Relaxed structures from a DFT study of Zn at the coincidence interface of Cu(111) with N-terminated WC-type TaN(0001)

They can include metastable forms and reference structures, such as a clean host or a free molecule. Learned potentials proposed many of the starting structures, and made any amorphous part.

A slab (Cu84N36Ta27Zn), relaxed in r2SCAN with the first 30 atoms held:
148
Lattice="7.5849 4.3791 0 -7.5849 4.3791 0 0 0 35.15" pbc="T T F"
Ta 0.838 1.462 13.418
Ta -1.683 2.925 13.418
Ta 3.374 2.925 13.418
Ta -4.218 4.389 13.418
Ta 0.839 4.39 13.418
Ta 5.895 4.39 13.418
Ta -1.69 5.841 13.418
Ta 3.366 5.841 13.418
Ta 0.846 7.304 13.418
N -3.373 2.926 14.565
N 1.684 2.925 14.565
N -0.845 7.305 14.565
N -0.845 1.466 14.683
N -5.901 4.385 14.675
N -0.845 4.385 14.675
N 4.212 4.385 14.675
N -3.373 5.845 14.683
N 1.684 5.845 14.683
Cu 0.448 0.782 16.236
Cu -0.899 2.927 16.236
Cu 4.157 2.927 16.236
Cu -4.612 5.067 16.236
Cu 0.445 5.067 16.236
Cu 5.502 5.067 16.236
Cu -2.08 5.161 16.236
Cu 2.977 5.161 16.236
Cu 1.629 7.306 16.236
Cu -3.373 2.926 16.441
Cu 1.684 2.925 16.441
Cu -0.845 7.305 16.441
Zn -0.002 0.006 5.237
N -0.812 1.409 6.419
N -5.968 4.385 6.418
N -0.812 7.362 6.419
N -3.378 2.92 6.479
N 1.671 2.904 6.5
N -0.838 4.386 6.479
N 4.236 4.386 6.5
N -3.377 5.851 6.479
N 1.671 5.867 6.5
Ta -1.683 2.918 7.528
Ta 3.368 2.928 7.537
Ta -4.225 4.386 7.527
Ta 0.843 4.386 7.537
Ta 3.367 5.843 7.537
Ta -1.684 5.853 7.527
Ta 0.859 1.497 7.604
Ta 5.861 4.386 7.604
Ta 0.858 7.274 7.604
N -0.85 1.474 9.087
N -3.37 2.931 9.102
N 1.683 2.925 9.12
N -5.892 4.385 9.087
N -0.851 4.385 9.101
N 4.213 4.385 9.12
N -3.37 5.84 9.101
N 1.683 5.846 9.12
N -0.85 7.297 9.087
Ta 0.84 1.465 10.512
Ta -1.69 2.929 10.502
Ta 3.37 2.924 10.512
Ta -4.212 4.385 10.501
Ta 0.839 4.385 10.511
Ta 5.898 4.385 10.512
Ta -1.689 5.842 10.502
Ta 3.37 5.847 10.511
Ta 0.84 7.305 10.512
N -0.846 1.467 11.931
N -3.373 2.926 11.922
N 1.684 2.926 11.925
N -5.9 4.385 11.929
N -0.845 4.386 11.928
N 4.211 4.385 11.93
N -3.373 5.844 11.929
N 1.684 5.844 11.931
N -0.846 7.303 11.924
Cu -5.903 4.384 18.298
Cu -0.846 4.384 18.298
Cu 4.211 4.384 18.298
Cu -2.104 2.175 18.366
Cu 0.397 2.2 18.365
Cu 2.953 2.175 18.366
Cu -3.359 4.401 18.365
Cu 1.698 4.401 18.365
Cu 6.754 4.401 18.365
Cu -2.131 6.579 18.365
Cu 0.425 6.554 18.366
Cu 2.926 6.579 18.365
Cu -0.847 1.465 20.435
Cu 1.679 1.457 20.411
Cu -4.643 3.66 20.411
Cu -2.103 3.656 20.411
Cu 0.414 3.66 20.411
Cu 2.953 3.656 20.411
Cu 5.47 3.66 20.411
Cu -3.375 5.844 20.435
Cu -0.849 5.836 20.411
Cu 1.682 5.844 20.435
Cu 4.207 5.836 20.411
Cu 0.425 8.035 20.411
Cu 0.42 0.734 22.486
Cu -3.373 2.925 22.473
Cu -0.845 2.927 22.486
Cu 1.683 2.925 22.473
Cu 4.211 2.927 22.486
Cu -4.64 5.114 22.486
Cu -2.109 5.114 22.486
Cu 0.417 5.114 22.486
Cu 2.948 5.114 22.486
Cu 5.474 5.114 22.486
Cu -0.845 7.304 22.473
Cu 1.683 7.306 22.486
Cu -2.11 2.195 24.548
Cu 0.42 2.196 24.548
Cu 2.946 2.195 24.548
Cu -3.374 4.384 24.548
Cu 1.683 4.383 24.548
Cu 6.739 4.383 24.548
Cu -2.108 6.575 24.548
Cu 0.418 6.574 24.548
Cu 2.948 6.575 24.548
Cu -5.902 4.385 24.55
Cu -0.846 4.385 24.55
Cu 4.211 4.385 24.55
Cu -0.844 1.466 26.608
Cu 1.685 1.466 26.609
Cu -4.636 3.656 26.609
Cu -2.108 3.656 26.609
Cu 0.42 3.656 26.609
Cu 2.949 3.656 26.609
Cu 5.477 3.656 26.609
Cu -3.372 5.845 26.608
Cu -0.844 5.845 26.609
Cu 1.685 5.845 26.608
Cu 4.213 5.845 26.609
Cu 0.42 8.035 26.609
Cu 0.419 0.735 28.65
Cu -3.373 2.925 28.65
Cu -0.845 2.925 28.65
Cu 1.684 2.925 28.65
Cu 4.211 2.925 28.65
Cu -4.638 5.114 28.65
Cu -2.109 5.115 28.65
Cu 0.419 5.114 28.65
Cu 2.947 5.114 28.65
Cu 5.476 5.114 28.65
Cu -0.845 7.304 28.65
Cu 1.683 7.304 28.65
